Relaxed point defects in Cs2AsP2 (Fmmm)

Each is one defect in a periodic cell, named by the atoms that it adds and removes. Nearby atoms may have rearranged, and its site needn't be the most stable one. Unless it was free, the lattice is the bulk crystal's, which may come from another functional.

P in place of one Cs atom (As10Cs19P21, charge -2), loosely relaxed in r2SCAN+rVV10:
50
Lattice="-9.5528 5.0643 7.4865 -9.5528 5.0643 -7.4865 -4.7764 -10.1285 7.4865" pbc="T T T"
Cs -11.922 2.41 -3.81
Cs -7.071 2.467 -3.81
As -9.51 4.967 -2.291
P -12.464 -0.14 -1.171
P -11.471 4.846 -1.128
P -6.748 0.038 -0.98
Cs -14.397 2.873 -0.163
Cs -14.3 7.166 -0.135
Cs -14.267 -2.904 0.033
Cs -9.61 2.081 0.042
Cs -9.634 -2.221 0.099
P -12.445 0.111 0.945
P -16.306 0.074 0.973
P -17.17 4.621 1.045
P -11.505 5.202 0.98
P -2.867 -0.087 1.13
P -6.752 -0.114 1.153
As -9.514 -5.11 2.173
As -14.359 -0.083 2.151
As -9.594 4.954 2.209
As -4.802 0.063 2.33
As -19.009 5.34 2.26
Cs -16.526 -2.562 3.74
Cs -16.783 2.524 3.717
Cs -12.066 2.485 3.652
Cs -7.139 2.582 3.734
Cs -7.525 -2.501 3.855
P -11.307 -1.189 4.879
As -4.861 -5.024 5.118
As -9.564 0.314 5.144
As -19.046 -0.093 5.172
As -14.367 4.914 5.316
P -6.782 -5.268 6.338
P -12.393 -5.403 6.422
P -20.993 0.091 6.358
P -17.106 0.09 6.369
P -11.575 0.389 6.422
P -7.629 0.288 6.495
P -12.427 5.119 6.483
Cs -14.144 -2.238 7.187
Cs -9.647 -2.953 7.349
Cs -9.559 -7.273 7.538
Cs -9.561 3.009 7.582
Cs -14.376 2.142 7.693
P -12.411 -5.074 8.526
P -20.991 -0.21 8.469
P -17.122 -0.218 8.483
P -11.455 -0.216 8.532
Cs -11.87 -2.509 11.122
Cs -16.717 -2.628 11.194

P in place of one Cs atom (As10Cs19P21, charge -4), loosely relaxed in r2SCAN+rVV10:
50
Lattice="-9.5528 5.0643 7.4865 -9.5528 5.0643 -7.4865 -4.7764 -10.1285 7.4865" pbc="T T T"
Cs -7.086 2.524 -3.721
Cs -11.955 2.468 -3.642
P -12.465 -0.28 -1.182
P -6.718 0.067 -1.058
P -11.376 4.887 -1.102
Cs -14.37 2.995 -0.161
Cs -14.184 7.185 -0.177
Cs -9.538 2.105 -0.051
Cs -14.237 -2.874 0.293
Cs -9.871 -2.194 0.325
P -12.361 0.498 0.822
P -16.271 0.238 0.972
P -11.41 5.373 0.99
P -11.466 -5.2 1.075
P -6.759 -0.244 1.062
P -2.892 -0.241 1.104
P -17.104 4.94 1.09
As -9.493 -5.36 2.197
As -9.538 4.848 2.228
As -4.837 0.023 2.279
As -14.157 0.031 2.361
As -19 5.143 2.354
P -13.455 -1.782 3.523
Cs -16.732 -2.507 3.641
Cs -16.677 2.41 3.699
Cs -11.902 2.403 3.686
Cs -7.163 2.54 3.673
Cs -7.384 -2.634 3.822
As -4.88 -4.793 5.085
As -14.2 -5.021 5.183
As -19.168 0.196 5.224
As -9.551 -0.017 5.311
As -14.312 4.89 5.272
P -6.734 -5.484 6.387
P -21.047 -0.246 6.429
P -17.197 -0.056 6.364
P -12.325 -5.375 6.457
P -7.595 0.238 6.464
P -11.441 0.256 6.543
P -12.382 5.119 6.473
Cs -14.129 -2.137 7.068
Cs -9.559 -2.907 7.396
Cs -9.472 -7.255 7.537
Cs -14.367 2.074 7.522
Cs -9.532 2.94 7.613
P -12.345 -4.902 8.548
P -17.149 0.082 8.498
P -11.396 -0.052 8.644
Cs -16.54 -2.577 11.219
Cs -12.12 -2.511 11.233

P in place of one Cs atom (As10Cs19P21, charge +1, atomic moments summing to 0.4 μB), relaxed in r2SCAN+rVV10:
50
Lattice="-9.5528 5.0643 7.4865 -9.5528 5.0643 -7.4865 -4.7764 -10.1285 7.4865" pbc="T T T"
Cs -11.926 2.611 -3.785
Cs -7.232 2.46 -3.662
P -6.784 -0.074 -1.091
P -12.411 0.161 -1.055
P -11.499 5.104 -1.057
P -12.613 -3.764 -0.007
Cs -9.57 -2.047 -0.01
Cs -9.532 2.223 -0.006
Cs -14.372 3.045 0.011
Cs -14.341 7.085 0.004
P -16.27 0.041 1.022
P -6.782 0.018 1.046
P -2.892 0.038 1.036
P -12.413 0.131 1.022
P -11.497 5.127 1.079
P -17.238 5.156 1.067
As -9.571 -4.966 2.203
As -4.83 -0.053 2.217
As -14.341 0.111 2.234
As -19.178 5.04 2.254
Cs -16.629 -2.574 3.576
Cs -12.059 -2.5 3.646
Cs -7.199 2.445 3.664
Cs -16.75 2.587 3.689
Cs -7.213 -2.453 3.759
Cs -11.946 2.583 3.763
As -4.788 -4.906 5.22
As -9.619 0.044 5.231
As -14.387 5.071 5.22
As -14.328 -5.016 5.25
As -19.125 0.096 5.269
P -12.383 -5.057 6.425
P -6.718 -4.993 6.43
P -21.164 -0.275 6.39
P -17.197 -0.029 6.45
P -11.555 -0.046 6.417
P -7.679 -0.003 6.419
P -12.447 5.027 6.401
Cs -9.592 -7.261 7.466
Cs -9.615 -2.862 7.485
Cs -14.287 -2.176 7.501
Cs -14.316 2.198 7.467
Cs -9.699 2.948 7.483
P -17.197 -0.028 8.508
P -12.38 -5.035 8.559
P -21.164 -0.273 8.571
P -11.562 0.041 8.554
As -14.323 -5.06 9.739
Cs -12.072 -2.492 11.33
Cs -16.606 -2.568 11.4

P in place of one Cs atom (As10Cs19P21, charge -1, atomic moments summing to 0.4 μB), relaxed in r2SCAN+rVV10:
50
Lattice="-9.5528 5.0643 7.4865 -9.5528 5.0643 -7.4865 -4.7764 -10.1285 7.4865" pbc="T T T"
Cs -11.946 2.443 -3.783
Cs -7.076 2.499 -3.759
As -9.498 4.979 -2.287
P -12.448 -0.116 -1.161
P -11.459 4.847 -1.127
P -6.743 0.053 -0.99
Cs -14.366 2.869 -0.158
Cs -14.295 7.165 -0.164
Cs -9.59 2.088 0.049
Cs -14.271 -2.891 0.062
Cs -9.644 -2.232 0.114
P -16.299 0.117 0.981
P -12.436 0.112 0.956
P -17.178 4.841 1.05
P -11.504 5.189 0.983
P -6.742 -0.115 1.142
P -2.855 -0.115 1.126
As -9.521 -5.134 2.179
As -14.353 -0.044 2.16
As -9.595 4.958 2.218
As -19.065 5.179 2.243
As -4.792 0.052 2.321
Cs -12.07 2.537 3.634
Cs -16.521 -2.559 3.724
Cs -16.744 2.502 3.744
Cs -7.115 2.599 3.697
Cs -7.459 -2.566 3.781
P -11.32 -1.181 4.888
As -4.846 -5.035 5.137
As -9.587 0.328 5.12
As -19.058 -0.088 5.172
As -14.358 4.925 5.318
P -6.778 -5.228 6.345
P -12.38 -5.368 6.429
P -21.006 0.061 6.365
P -17.121 0.093 6.372
P -7.652 0.101 6.409
P -11.563 0.399 6.4
P -12.41 5.104 6.481
Cs -14.206 -2.248 7.232
Cs -9.637 -2.971 7.348
Cs -9.537 -7.276 7.543
Cs -9.534 2.997 7.593
Cs -14.405 2.152 7.656
P -12.415 -5.049 8.532
P -20.997 -0.232 8.478
P -17.132 -0.222 8.485
P -11.472 -0.192 8.512
Cs -16.717 -2.626 11.207
Cs -11.941 -2.561 11.169
